Relaxed structures: amorphous SiO2/HfO2 with an oxide layer of 50% Li and 50% Nd

Each slab has the added oxide between SiO2 below and HfO2 above. Learned potentials melted, quenched and relaxed it. DFT then relaxed only its middle, for up to 12 steps.

A slab (Hf24Li4Nd4O104Si24), relaxed in r2SCAN:
160
Lattice="10.5 0 0 0 10.5 0 0 0 29" pbc="T T F"
O 8.751 1.072 5.47
O 0.899 1.515 5.587
O 9.747 3.645 5.678
O 7.981 8.925 5.748
O 6.188 0.344 5.948
O 3.649 1.097 6.002
O 9.071 6.394 5.954
Si 9.928 2.061 6.058
Si 7.746 10.481 6.188
O 7.373 4.471 6.327
Si 8.949 4.845 6.459
Si 2.13 1.106 6.586
Si 8.864 7.868 6.629
O 10.311 8.581 6.708
Si 5.07 1.144 6.8
O 5.533 2.681 6.967
O 1.906 10.106 7.162
Si 6.373 3.944 7.477
O 9.815 1.931 7.687
O 2.064 2.247 7.719
O 8.029 0.079 7.793
O 5.334 5.141 7.818
Si 0.784 9.171 7.845
O 9.45 4.824 8.016
O 8.181 7.773 8.114
O 4.922 0.519 8.301
Li 0.8 4.79 8.498
O 1.421 7.861 8.531
Si 9.256 0.728 8.626
O 7.304 3.575 8.771
O 10.433 10.126 8.858
O 3.167 4.187 8.967
Si 4.35 5.271 9.087
Si 2.384 2.801 9.182
O 3.718 6.763 9.166
Si 8.468 4.613 9.365
Si 7.455 7.516 9.498
O 5.833 7.643 9.467
Si 2.108 7.004 9.73
Si 4.615 0.814 9.834
O 0.959 3.092 9.809
O 1.226 5.711 9.9
O 7.828 5.999 9.856
O 3.237 1.669 9.994
O 8.836 1.198 10.095
O 4.665 9.825 10.448
O 5.835 1.63 10.483
O 5.115 4.897 10.483
O 9.348 4.215 10.654
Si 5.774 8.688 10.725
O 7.5 8.703 10.665
O 1.968 7.9 11.094
Si 0.326 3.67 11.189
Si 9.103 1.321 11.7
O 10.306 2.355 11.976
Si 6.104 1.812 12.076
Si 5.304 4.746 12.105
O 1.396 4.331 12.174
O 9.95 7.216 12.197
O 7.715 2.016 12.272
O 5.506 8.327 12.271
Si 0.961 7.672 12.38
O 5.35 3.153 12.512
O 9.437 10.465 12.464
O 6.662 5.403 12.643
O 5.545 0.503 12.814
Li 8.29 3.941 12.77
O 3.927 5.263 12.845
Si 2.323 5.124 13.262
O 1.002 9.045 13.287
O 1.808 6.66 13.376
Nd 8.003 7.295 13.389
Si 5.42 9.509 13.473
Si 10.349 10.099 13.829
O 6.827 9.198 14.205
O 9.331 3.756 14.307
O 4.095 9.264 14.306
O 0.591 0.852 14.433
Li 2.353 8.547 14.586
O 2.307 4.406 14.683
O 9.283 9.33 14.793
O 8.235 6.103 15.233
Nd 0.595 2.802 15.499
O 6.05 3.395 15.761
Hf 8.033 4.105 15.769
Nd 4.436 5.2 15.812
Hf 7.669 10.377 15.782
O 5.729 0.341 15.882
O 8.438 1.695 15.951
O 5.3 7.353 16.264
Hf 4.466 9.125 16.382
O 2.613 8.353 16.461
Hf 5.102 2.102 17.148
O 3.604 3.445 17.071
O 9.589 3.667 17.084
O 3.715 0.556 17.386
O 7.224 5.137 17.428
Nd 8.629 7.083 17.389
O 7.683 9.291 17.444
O 0.195 5.964 17.509
O 0.05 0.941 17.667
O 3.358 5.991 17.722
O 6.931 1.326 18.005
Hf 8.895 1.926 18.034
Hf 1.655 7.303 17.975
O 10.387 8.481 18.062
Li 4.985 7.08 18.29
O 5.111 9.009 18.491
O 5.297 3.364 18.873
O 1.578 3.591 18.942
Hf 3.36 4.465 19.025
Hf 10.45 4.704 19.117
Hf 0.265 10.097 19.139
Hf 6.785 10.17 19.149
O 2.081 8.834 19.212
Hf 3.47 10.274 19.225
Hf 6.886 4.583 19.291
O 8.71 3.379 19.425
O 8.79 0.404 19.594
O 8.694 6.036 19.582
O 1.818 0.819 19.716
O 5.352 5.895 19.676
O 1.677 6.044 19.678
O 5.213 0.753 19.751
O 0.015 4.799 21.32
O 3.506 4.792 21.317
O 7.008 4.793 21.315
O 0.007 10.048 21.315
O 3.508 10.043 21.313
O 7.012 10.042 21.314
O 0.01 2.076 21.506
O 3.509 2.069 21.51
O 7.011 2.069 21.509
O 0.011 7.325 21.509
O 3.51 7.318 21.512
O 7.011 7.319 21.51
Hf 1.758 0.958 21.795
Hf 5.259 0.956 21.797
Hf 8.761 0.957 21.799
Hf 1.759 6.206 21.804
Hf 5.259 6.205 21.801
Hf 8.762 6.208 21.799
Hf 0.011 3.542 22.901
Hf 3.509 3.541 22.901
Hf 7.01 3.54 22.899
Hf 0.011 8.794 22.899
Hf 3.511 8.792 22.898
Hf 7.012 8.792 22.898
O 1.758 2.393 23.325
O 5.26 2.392 23.323
O 8.762 2.393 23.327
O 1.76 4.835 23.28
O 5.258 4.834 23.273
O 8.757 4.834 23.271
O 1.76 7.646 23.328
O 5.261 7.644 23.324
O 8.762 7.643 23.326
O 1.758 10.087 23.268
O 5.259 10.085 23.27
O 8.758 10.085 23.274

A slab (Hf24Li4Nd4O104Si24), relaxed in r2SCAN:
160
Lattice="10.5 0 0 0 10.5 0 0 0 29" pbc="T T F"
O 8.5 3.417 5.195
O 6.526 1.433 5.714
Si 7.221 2.867 6.115
O 3.839 0.305 6.283
O 5.876 3.805 6.328
Si 9.366 3.855 6.585
Si 5.399 0.698 6.68
O 9.153 5.465 6.737
O 0.466 3.497 6.805
O 6.089 9.77 6.948
O 1.533 9.385 7.135
Si 2.679 0.043 7.431
O 3.312 3.668 7.428
O 8.234 2.994 7.467
O 7.688 7.738 7.525
Si 4.943 3.433 7.638
O 1.906 1.447 7.663
Si 1.785 3.06 7.73
O 5.182 1.82 7.87
Si 8.811 6.591 7.858
O 10.291 7.312 8.05
Si 6.584 8.789 8.115
Si 1.046 8.331 8.313
O 5.242 8.067 8.738
O 5.672 4.279 8.818
O 2.461 7.602 8.757
O 3.459 9.999 8.777
O 8.081 5.749 9.055
O 1.367 3.552 9.226
O 7.314 9.8 9.164
Si 3.756 8.474 9.309
Si 7.104 4.551 9.499
O 0.505 9.265 9.527
Li 10.394 0.695 9.873
Si 7.311 0.359 10.441
O 8.722 1.046 10.454
O 6.158 1.538 10.636
Si 1.202 3.197 10.831
O 0.59 6.902 10.822
O 7.321 3.865 10.871
O 3.85 8.433 10.894
Si 0.436 8.509 11.04
O 0.752 1.726 11.091
O 0.028 4.289 11.206
O 9.431 8.738 11.517
O 2.548 3.662 11.606
O 7.026 9.827 11.685
Si 6.385 2.708 11.78
Si 0.08 5.746 11.865
Li 9.604 1.579 12.047
O 1.582 9.071 11.992
O 5.056 3.605 12.066
O 9.055 6.131 12.25
Si 3.205 8.965 12.316
Si 8.304 9.335 12.505
O 3.735 10.464 12.634
Si 3.609 3.604 12.826
O 7.12 2.226 13.089
O 9.03 0.073 13.225
O 0.965 5.771 13.178
O 3.577 7.991 13.507
O 7.748 8.135 13.485
Si 8.332 6.578 13.607
O 7.047 5.577 13.748
O 3.488 2.306 13.752
O 3.326 4.933 13.771
Li 4.519 6.438 14.026
Si 3.825 0.748 14.072
Si 1.813 5.259 14.477
Si 9.72 0.232 14.727
O 5.329 0.601 14.713
O 0.051 1.567 14.775
O 9.205 6.647 14.943
Li 10.026 3.32 14.961
O 0.021 9.355 14.958
Si 7.022 4.621 15.116
O 2.773 0.224 15.155
O 5.718 3.671 15.203
O 1.276 3.943 15.162
Hf 6.785 1.879 15.253
O 8.214 3.535 15.281
O 1.735 6.529 15.498
O 8.321 0.347 15.633
O 4.837 6.885 15.896
Nd 3.066 8.483 15.851
Nd 6.842 8.05 16.104
O 7.083 5.767 16.239
Hf 10.496 7.768 16.183
Nd 1.677 1.99 16.586
O 6.678 1.453 17.276
O 9.027 8.616 17.279
O 1.336 8.562 17.443
Hf 5.024 5.493 17.534
O 3.755 1.674 17.634
O 10.248 1.111 17.682
O 3.24 4.228 17.676
O 3.871 9.377 17.722
O 10.493 6.483 17.77
O 6.706 9.511 17.845
Hf 8.488 0.27 17.866
O 0.095 3.891 17.918
O 6.5 4.081 17.905
Nd 8.547 5.349 18.082
Hf 5.092 0.357 18.242
O 3.494 6.671 18.308
O 6.309 6.884 18.306
Hf 1.702 5.482 18.383
O 1.676 1.897 19.221
O 8.367 1.667 19.317
Hf 10.417 8.172 19.314
Hf 10.316 2.575 19.368
Hf 3.423 2.903 19.367
Hf 3.081 8.396 19.374
Hf 6.746 2.947 19.485
Hf 7.053 8.271 19.511
O 8.675 7.057 19.642
O 8.68 9.607 19.719
O 5.157 1.652 19.769
O 1.492 6.985 19.755
O 8.532 4.088 19.914
O 1.76 4.312 19.934
O 5.005 4.299 19.881
O 5.077 9.337 19.894
O 1.496 9.519 19.898
O 3.33 3.086 21.536
O 6.827 3.09 21.539
O 10.333 3.094 21.534
O 3.332 8.338 21.527
O 6.831 8.341 21.531
O 10.331 8.343 21.535
O 3.333 0.364 21.73
O 6.833 0.369 21.724
O 10.333 0.37 21.721
O 3.331 5.612 21.723
O 6.833 5.616 21.726
O 10.33 5.62 21.733
Hf 1.578 4.501 22.018
Hf 5.081 4.497 22.017
Hf 8.582 4.504 22.02
Hf 1.582 9.752 22.013
Hf 5.083 9.751 22.014
Hf 8.583 9.752 22.014
Hf 3.332 1.835 23.12
Hf 6.833 1.835 23.119
Hf 10.333 1.837 23.116
Hf 3.333 7.085 23.111
Hf 6.832 7.088 23.114
Hf 10.332 7.09 23.12
O 1.58 0.686 23.542
O 5.085 0.688 23.541
O 8.583 0.687 23.542
O 1.578 3.129 23.492
O 5.077 3.13 23.496
O 8.584 3.128 23.49
O 1.584 5.939 23.544
O 5.082 5.939 23.537
O 8.579 5.94 23.548
O 1.584 8.38 23.486
O 5.081 8.38 23.485
O 8.581 8.382 23.488

A slab (Hf24Li4Nd4O104Si24), relaxed in r2SCAN:
160
Lattice="10.5 0 0 0 10.5 0 0 0 28" pbc="T T F"
O 1.021 2.878 5.104
O 8.848 3.365 5.084
O 9.662 0.844 5.235
O 8.934 8.699 5.231
O 3.728 3.622 5.27
O 1.872 5.429 5.291
O 8.555 5.945 5.314
O 5.6 1.878 5.572
Si 10.038 2.383 5.624
O 6.349 4.383 5.566
Si 2.183 3.877 5.699
Si 7.954 4.515 5.83
O 3.03 7.819 5.918
Si 5.149 3.364 6.018
Si 9.135 7.288 6.033
Si 8.817 10.15 5.966
O 4.617 9.996 6.087
O 7.244 10.468 6.083
Si 1.817 6.752 6.246
O 0.26 7.228 6.211
Si 5.798 0.552 6.463
Si 4.233 8.568 6.753
O 5.679 7.827 6.948
O 10.024 2.492 7.252
O 2.139 3.711 7.32
O 8.171 4.303 7.446
O 8.223 7.359 7.392
O 9.385 9.998 7.467
O 4.959 3.397 7.645
O 2.187 6.271 7.757
O 5.723 0.973 8.045
Si 6.803 7.678 8.117
Si 9.48 3.697 8.194
O 0.044 4.913 8.296
O 3.749 8.803 8.267
O 1.15 9.013 8.265
Si 1.66 4.864 8.353
Si 10.202 9.527 8.749
Si 5.343 2.369 8.834
O 6.411 6.289 8.902
Si 2.411 8.596 9.134
O 6.774 8.844 9.239
O 6.617 3.08 9.393
O 0.007 0.414 9.591
Li 5.061 10.258 9.605
O 9.126 3.246 9.684
O 2.387 4.481 9.683
O 9.661 8.448 9.81
O 4.373 1.776 9.993
Si 6.224 5.804 10.444
Si 7.731 3.259 10.541
O 4.799 5.064 10.643
O 2.512 8.449 10.638
Si 6.625 8.729 10.95
O 2.213 0.801 10.964
O 7.457 4.851 10.987
Si 0.586 0.704 11.1
Si 3.221 4.765 11.053
O 6.352 7.165 11.315
O 5.46 9.708 11.327
Si 3.499 1.701 11.435
Si 9.565 8.637 11.474
O 7.551 2.191 11.643
O 8.022 9.17 11.645
O 2.548 6.021 11.703
O 0.182 2.077 11.821
O 3.151 3.278 11.756
O 0.045 9.884 11.936
Li 3.478 7.645 12.038
Li 8.918 5.545 12.219
O 9.873 7.271 12.21
O 4.113 1.135 12.794
O 10.214 4.385 13.076
Si 10.397 2.795 13.291
Nd 6.7 0.938 13.388
Nd 1.117 6.266 13.517
Li 3.06 3.114 13.739
O 9.122 1.955 13.878
O 3.032 4.885 14.001
O 3.155 7.656 13.956
O 1.051 2.367 14.392
Nd 3.364 9.813 14.671
O 8.231 9.958 14.742
O 5.604 9.885 14.848
O 6.242 2.481 14.928
Hf 9.831 0.512 15.1
O 0.931 9.758 15.173
Hf 3.672 6.093 15.284
O 5.635 5.995 15.49
O 1.6 6.287 15.874
Hf 6.864 9.764 16.37
O 8.231 1.153 16.637
O 3.27 4.518 16.697
O 8.15 7.959 16.728
O 3.063 8.521 16.735
O 2.871 0.881 16.803
Hf 6.67 2.579 16.779
O 0.185 0.951 16.883
Nd 1.501 2.899 16.872
O 7.597 4.519 16.96
Hf 6.687 6.484 17.06
O 5.7 8.276 17.116
O 5.731 0.791 17.156
Hf 1.395 9.783 17.297
Si 1.23 6.462 17.459
O 0.475 7.901 17.636
O 0.081 5.317 17.778
O 5.161 2.987 18.16
Hf 4.147 1.025 18.448
O 10.246 2.853 18.404
O 5.141 6.209 18.43
Hf 9.232 1.113 18.458
Hf 8.93 4.42 18.485
Hf 3.985 4.526 18.502
Hf 4.151 8.251 18.453
Hf 9.079 8.286 18.489
O 2.417 6.35 18.639
O 7.833 9.824 18.736
O 10.344 9.919 18.734
O 7.757 2.687 18.902
O 2.665 2.837 18.905
O 8.016 6.382 18.886
O 2.559 9.835 18.95
O 5.022 9.854 19.074
O 3.669 1.076 20.571
O 8.916 1.073 20.551
O 3.667 4.575 20.57
O 8.916 4.568 20.555
O 3.669 8.07 20.569
O 8.917 8.074 20.553
O 6.387 4.571 20.748
O 6.388 8.069 20.745
O 1.141 1.072 20.758
O 6.387 1.069 20.755
O 1.142 4.569 20.761
O 1.143 8.074 20.76
Hf 7.505 2.821 21.033
Hf 7.507 6.32 21.033
Hf 7.505 9.82 21.032
Hf 2.259 2.82 21.056
Hf 2.26 6.322 21.053
Hf 2.257 9.823 21.052
Hf 10.164 1.07 22.141
Hf 4.924 4.57 22.15
Hf 10.168 4.567 22.143
Hf 4.925 8.067 22.148
Hf 10.168 8.071 22.141
Hf 4.923 1.068 22.152
O 3.629 2.824 22.53
O 8.874 2.819 22.508
O 3.628 6.322 22.529
O 8.875 6.321 22.507
O 3.628 9.823 22.524
O 8.872 9.826 22.506
O 0.816 2.817 22.577
O 6.072 2.821 22.566
O 0.814 6.32 22.57
O 6.073 6.32 22.564
O 0.813 9.82 22.574
O 6.071 9.814 22.566

A slab (Hf24Li4Nd4O104Si24), relaxed in r2SCAN:
160
Lattice="10.5 0 0 0 10.5 0 0 0 29" pbc="T T F"
O 0.058 4.29 5.346
O 0.013 8.662 5.338
O 8.322 10.027 5.416
O 9.067 2.102 5.454
O 1.52 6.485 5.588
O 8.272 7.332 5.611
O 6.614 1.457 5.735
O 2.605 4.09 5.711
O 2.578 8.879 5.677
O 8.034 4.657 5.808
Si 9.26 3.594 6.014
Si 9.034 8.709 5.987
Si 8.101 0.973 6.09
Si 1.323 4.971 6.085
Si 1.286 8.006 6.066
O 4.821 10.1 6.101
O 4.25 2.17 6.195
O 4.728 7.453 6.232
O 4.949 4.838 6.533
Si 3.943 8.838 6.527
Si 5.319 1.043 6.591
Si 3.852 3.66 6.623
Si 8.076 6.075 6.615
Si 5.199 6.271 7.237
O 6.773 6.34 7.499
O 9.481 3.463 7.632
O 9.126 8.83 7.612
O 8.233 0.871 7.713
O 1.112 4.947 7.713
O 9.29 6.03 7.696
O 1.049 8.034 7.678
O 3.565 8.89 8.107
O 5.707 0.946 8.181
O 3.523 3.583 8.183
Si 10.117 4.784 8.336
Si 10.39 8.672 8.614
O 4.507 6.543 8.685
Si 7.152 0.854 8.932
O 1.491 1.993 8.96
O 0.307 10.166 9.084
Si 2.701 3.052 9.421
Si 3.81 7.861 9.36
O 7.173 9.909 9.714
Si 1.272 0.656 9.856
O 10.071 4.65 9.929
O 10.327 7.764 9.943
O 7.376 2.02 10.017
O 2.707 0.007 10.298
O 3.828 2.334 10.34
O 2.101 4.238 10.33
O 2.468 7.63 10.251
O 4.997 8.377 10.321
Si 6.097 9.41 10.835
Si 3.777 0.938 11.126
Si 0.734 4.659 11.068
Si 1.034 7.624 11.078
O 5.252 0.268 11.22
O 0.64 1.103 11.27
O 0.857 6.119 11.718
Hf 7.469 2.485 11.95
O 6.852 8.898 12.145
O 0.409 3.583 12.242
O 0.77 8.72 12.214
O 7.971 4.294 12.415
Si 0.144 2.011 12.501
Li 9.505 9.955 12.527
O 3.332 1.115 12.642
O 9.09 1.573 12.583
Li 2.191 9.888 12.78
O 6.262 1.785 13.251
O 3.846 9.217 13.469
O 8.413 6.608 13.698
O 0.887 1.477 13.834
Hf 4.889 0.497 13.893
Si 8.084 5.024 13.875
Li 10.35 8.058 13.87
O 2.876 6.749 14.045
Hf 7.263 8.235 14
O 8.851 9.373 14.213
Si 3.832 7.937 14.463
O 6.627 4.847 14.569
O 5.388 7.395 14.719
O 9.26 4.358 14.798
O 6.167 9.827 14.977
O 4.318 1.484 15.444
Si 0.74 1.696 15.438
Nd 1.634 5.529 15.423
O 0.464 7.582 15.581
O 9.67 1.769 15.787
O 3.674 4.203 15.861
O 1.313 3.133 15.982
O 3.562 8.555 15.997
Hf 5.553 4.686 16.202
O 7.575 7.966 16.243
Nd 8.084 0.041 16.257
O 1.692 0.708 16.277
Hf 9.28 3.623 16.703
Hf 5.48 8.307 16.749
Hf 3.271 2.308 16.777
Hf 9.491 7.581 16.818
O 7.323 3.818 16.958
O 9.948 5.517 17.105
O 9.858 9.547 17.221
O 5.427 6.296 17.324
O 2.097 6.122 17.585
O 6.218 9.906 17.742
O 4.951 3.183 17.779
Nd 1.7 9.34 17.757
O 8.41 1.785 18.034
O 3.521 0.778 18.21
O 10.392 3.521 18.543
O 4.258 8.419 18.553
Hf 6.689 2.748 18.672
O 10.189 7.488 18.725
Hf 0.652 5.702 18.875
Nd 3.883 6.181 19.145
Hf 4.791 10.234 19.257
Hf 9.985 1.754 19.359
O 0.965 0.449 19.571
O 6.907 4.356 19.731
O 6.169 1.129 19.774
O 2.237 4.575 19.773
O 2.026 7.344 19.967
Li 9.138 8.214 20.101
O 8.537 1.975 20.78
O 0.503 2.498 21.049
O 3.537 10.296 20.982
O 0.19 5.713 21.085
O 8.462 6.838 21.233
O 5.045 6.052 21.349
O 8.634 9.669 21.288
O 5.949 9.427 21.43
Hf 1.838 0.876 21.63
Hf 1.553 4.221 21.594
Hf 6.537 4.534 21.615
Hf 6.979 0.772 21.697
O 5.842 2.612 21.77
Hf 1.445 7.483 21.852
O 0.987 9.452 21.966
O 2.865 2.772 22.121
Hf 7.116 7.956 22.377
Hf 9.536 2.457 22.54
O 2.481 5.678 22.601
O 8.17 3.953 22.662
Hf 9.325 5.765 22.757
Hf 4.324 9.592 22.833
Hf 9.709 9.736 22.999
O 7.047 6.028 23.064
O 3.028 8.006 23.059
O 8.359 0.914 23.206
O 0.357 1.008 23.151
Hf 4.451 2.363 23.203
O 0.133 4.146 23.183
Hf 4.335 6.265 23.164
O 10.408 7.425 23.243
O 5.643 0.673 23.323
O 3.13 0.655 23.363
O 5.413 7.978 23.596
O 4.782 4.313 23.678
O 8.175 8.714 23.77

A slab (Hf24Li4Nd4O104Si24), relaxed in r2SCAN:
160
Lattice="10.5 0 0 0 10.5 0 0 0 28" pbc="T T F"
O 4.976 3.59 5.08
O 7.311 4.863 5.131
O 5.118 6.359 5.14
O 6.064 8.851 5.192
O 5.819 0.955 5.281
O 8.28 0.032 5.413
O 8.697 2.614 5.386
O 0.345 1.408 5.459
O 3.318 1.573 5.558
Si 5.746 4.946 5.596
Si 4.845 2.131 5.832
O 3.46 8.271 5.795
Si 6.719 10.214 5.817
Si 8.514 4.124 5.944
O 9.864 5.05 5.889
Si 5.002 7.804 5.87
Si 9.296 1.217 5.962
Si 1.825 1.175 6.136
O 1.703 10.051 6.142
O 1.164 7.209 6.347
Si 2.095 8.552 6.622
Si 0.31 5.913 6.921
O 5.679 4.941 7.229
O 5.481 2.404 7.342
O 1.847 2.175 7.424
O 7.958 3.794 7.44
O 5.318 7.782 7.47
O 6.62 9.999 7.454
O 9.252 0.925 7.592
O 1.253 4.799 7.654
Si 6.4 3.652 7.913
O 9.771 6.56 7.947
O 2.117 8.838 8.22
Si 1.799 3.466 8.403
Si 5.643 9.071 8.403
O 8.858 8.914 8.621
O 4.357 10.012 8.721
O 3.342 3.692 8.824
Si 8.974 0.033 8.926
Si 9.385 7.475 9.196
Si 3.095 9.255 9.41
O 5.939 3.71 9.498
O 10.398 0.022 9.729
O 0.875 3.208 9.732
O 7.837 0.709 9.823
O 8.112 6.703 9.825
O 6.367 8.73 9.784
Si 4.344 3.919 10.075
O 3.67 7.923 10.054
O 0.122 7.444 10.288
O 2.389 10.27 10.449
Si 6.872 7.39 10.582
O 5.618 6.427 10.686
O 3.659 5.224 10.829
Si 0.867 10.465 10.972
Nd 6.277 1.517 11.194
O 4.288 2.776 11.207
Si 4.029 6.836 11.221
Si 0.429 3.006 11.27
O 9.329 3.407 11.485
O 0.68 1.406 11.709
Si 0.806 7.546 11.773
O 2.333 7.004 11.945
O 7.407 7.895 12.014
O 0.641 9.237 12.056
Li 3.024 4.125 12.221
O 1.222 3.743 12.438
O 6.821 3.842 12.475
O 4.623 7.591 12.624
O 5.439 10.489 12.627
Si 8.393 3.376 12.814
O 8.079 1.755 13.008
O 0.011 6.927 13.03
Hf 6.236 8.828 13.26
Li 4.075 1.031 13.494
Li 0.945 1.909 13.52
Li 0.373 5.094 13.485
Si 5.675 3.979 13.691
O 4.221 4.756 13.674
O 8.058 9.721 13.928
O 5.085 2.526 14.09
O 9.019 4.085 14.115
Si 8.461 0.749 14.279
O 10.081 0.81 14.447
Nd 3.393 7.072 14.547
Nd 10.364 8.764 14.5
O 2.435 1.827 14.651
O 6.482 4.677 14.905
O 1.992 8.753 14.913
O 5.822 8.053 15.051
Hf 3.428 3.357 15.22
O 1.967 4.992 15.152
O 7.54 1.231 15.514
Hf 8.07 4.543 16.006
Nd 1.012 1.077 16.493
O 9.7 5.942 16.465
O 4.746 2.626 16.688
O 10.009 3.09 16.707
O 4.381 6.59 16.711
O 10.083 9.78 16.679
Hf 0.853 4.723 16.79
Hf 6.056 7.761 16.999
O 5.386 9.924 17.022
Hf 6.3 1.292 17.063
O 2.273 3.23 17.059
O 7.285 6.04 17.229
O 7.399 3.248 17.373
O 7.823 8.361 17.934
O 2.683 0.881 18.081
O 1.736 5.694 18.165
O 2.64 8.37 18.238
O 7.813 0.898 18.331
Hf 3.727 2.78 18.436
Hf 8.971 6.562 18.36
Hf 3.859 9.838 18.447
Hf 9.164 9.805 18.378
Hf 9.001 2.677 18.464
Hf 3.466 6.535 18.478
O 10.308 1.139 18.843
O 9.767 4.632 18.849
O 5.095 1.271 18.933
O 4.493 4.608 18.907
O 5.117 8.015 18.905
O 10.159 8.063 18.954
O 3.744 2.873 20.568
O 8.995 2.869 20.567
O 3.746 6.366 20.563
O 8.993 6.371 20.563
O 3.743 9.883 20.56
O 8.992 9.881 20.559
O 1.019 2.871 20.766
O 6.269 2.868 20.757
O 1.016 6.368 20.76
O 6.267 6.364 20.764
O 1.017 9.873 20.757
O 6.266 9.868 20.76
Hf 5.15 1.119 21.049
Hf 10.404 8.121 21.047
Hf 10.4 1.121 21.052
Hf 5.151 4.615 21.054
Hf 10.403 4.618 21.055
Hf 5.156 8.117 21.05
Hf 7.734 2.866 22.149
Hf 2.489 6.368 22.146
Hf 7.739 6.365 22.148
Hf 2.488 9.873 22.144
Hf 7.739 9.87 22.146
Hf 2.487 2.87 22.154
O 3.777 1.121 22.522
O 9.026 1.118 22.524
O 3.779 4.62 22.526
O 9.026 4.62 22.523
O 3.78 8.122 22.516
O 9.031 8.122 22.516
O 1.335 1.118 22.578
O 6.583 1.119 22.575
O 1.338 4.622 22.581
O 6.586 4.614 22.579
O 1.341 8.121 22.569
O 6.592 8.116 22.575

A slab (Hf24Li4Nd4O104Si24), relaxed in r2SCAN:
160
Lattice="10.5 0 0 0 10.5 0 0 0 29" pbc="T T F"
O 4.485 0.013 5.09
O 4.401 7.62 5.153
O 4.502 2.638 5.636
O 2.312 8.982 5.73
Si 3.951 9.093 5.689
O 3.802 5.15 5.832
Si 5.057 1.201 6.087
O 6.688 1.162 6.252
Si 4.222 6.594 6.433
O 2.048 3.235 6.464
Si 3.596 3.694 6.48
O 0.42 6.954 6.867
Si 1.615 8.083 6.939
O 8.996 0.065 7.139
O 10.227 4.294 7.09
O 5.656 6.439 7.176
O 4.698 9.013 7.152
O 2.917 7.122 7.348
O 8.428 6.353 7.365
Si 7.608 0.792 7.568
O 4.47 0.941 7.604
Si 0.862 3.185 7.564
Si 9.959 5.845 7.606
O 0.477 1.61 7.747
O 0.916 9.347 7.74
Si 10.395 0.1 8.001
O 4.059 3.789 8.028
Si 6.963 6.134 8.068
Si 5.059 10.08 8.3
O 8.03 2.126 8.439
O 6.933 4.547 8.358
O 6.671 10.283 8.467
O 1.39 3.783 8.991
O 10.179 5.783 9.184
Si 7.138 3.221 9.284
O 6.761 7.14 9.294
O 5.708 2.553 9.582
Si 4.145 3.137 9.559
Li 3.508 6.051 9.572
O 9.957 10.371 9.562
O 5.027 9.228 9.724
O 3.339 1.866 10.019
Si 0.786 4.947 9.995
Si 6.384 8.371 10.274
O 3.932 4.492 10.431
O 7.835 9.086 10.542
O 1.77 6.167 10.574
O 10.375 8.012 10.717
Si 9.418 9.332 10.699
O 7.738 3.488 10.775
Li 2.236 1.771 11.347
O 0.094 4.38 11.297
Li 5.559 1.415 11.614
Si 1.115 7.381 11.559
O 2.38 8.422 11.642
O 5.853 7.786 11.659
O 6.372 5.463 11.87
O 10.384 1.99 12.03
Si 6.873 3.947 12.113
O 9.687 9.975 12.164
O 5.525 3.098 12.399
O 1.766 0.302 12.59
Si 0.483 3.443 12.554
O 2.073 3.174 12.702
Nd 3.977 4.729 12.746
O 4.279 9.999 12.736
Si 0.128 0.588 12.801
Si 2.747 9.464 12.843
Si 6.517 6.885 12.915
O 0.762 6.884 13.045
O 6.727 0.6 13.081
O 8.119 6.694 13.25
O 7.762 3.815 13.482
Si 5.713 9.999 13.633
O 10.368 3.984 13.911
O 6.331 8.505 13.886
O 5.547 6.151 14.038
O 2.294 8.918 14.275
O 10.36 0.839 14.354
Hf 8.796 5.331 14.514
O 3.128 6.308 14.688
Nd 8.209 1.811 14.753
Nd 2.093 1.796 15.008
O 3.472 3.805 15.01
Hf 1.388 7.194 15.024
O 5.177 10.431 15.107
Li 6.004 4.701 15.434
O 10.227 6.079 15.748
Si 3.345 5.151 15.874
O 6.311 2.937 16.045
O 7.533 5.965 15.965
Nd 5.545 7.666 15.956
O 9.001 3.564 16.181
Hf 5.43 1.217 16.641
O 1.289 3.056 16.629
O 4.708 5.468 16.697
O 2.009 5.609 16.73
O 3.535 1.578 16.82
O 1.31 8.179 16.759
O 9.033 8.482 16.82
O 1.136 0.533 16.915
O 7.656 1.005 16.924
Hf 0.111 4.546 17.216
Hf 0.03 9.567 17.597
O 5.719 9.908 17.64
Hf 8.469 6.82 17.698
O 3.844 7.885 17.681
Hf 7.538 3.235 17.779
O 6.509 7.069 18.026
Hf 2.057 1.923 18.194
O 8.741 4.825 18.308
Hf 2.01 7.154 18.469
O 5.921 1.815 18.641
O 0.15 6.235 18.566
Hf 7.205 0.213 18.897
Hf 5.189 5.805 18.866
O 0.918 3.656 19.011
O 3.211 5.535 19.047
O 9.084 10.111 18.995
O 6.147 4.165 19.08
Hf 4.459 9.159 19.091
O 8.51 2.174 19.157
O 0.779 8.682 19.239
O 3.485 2.793 19.493
O 3.36 0.212 19.565
O 0.899 1.075 19.602
O 8.661 7.538 19.785
O 6.299 8.971 19.88
O 3.177 7.943 20.165
Hf 10.137 2.6 20.304
Hf 5.234 2.528 20.575
Hf 2.52 4.295 20.572
Hf 9.947 6.189 20.712
O 5.722 6.475 20.728
Hf 9.891 9.548 20.776
O 6.016 0.563 20.895
O 1.472 5.934 21.04
Hf 2.375 0.842 21.275
O 9.565 4.267 21.321
O 9.524 1.099 21.418
O 1.623 2.771 21.447
Hf 7.237 7.886 21.356
O 4.257 4.394 21.549
O 7.045 2.974 21.613
O 1.09 9.898 21.579
O 0.003 7.808 21.826
Hf 2.094 7.966 21.83
O 8.18 9.565 21.974
O 4.091 1.585 22.099
O 8.301 6.307 22.063
Hf 7.813 1.223 22.533
O 3.211 9.699 22.531
Hf 5.131 10.15 22.512
Hf 4.898 6.108 22.572
Hf 7.937 4.35 22.747
O 5.697 8.178 22.683
O 3.144 6.839 23.074
O 6.283 5.109 23.546
O 6.371 0.531 23.703
O 8.536 2.695 23.652
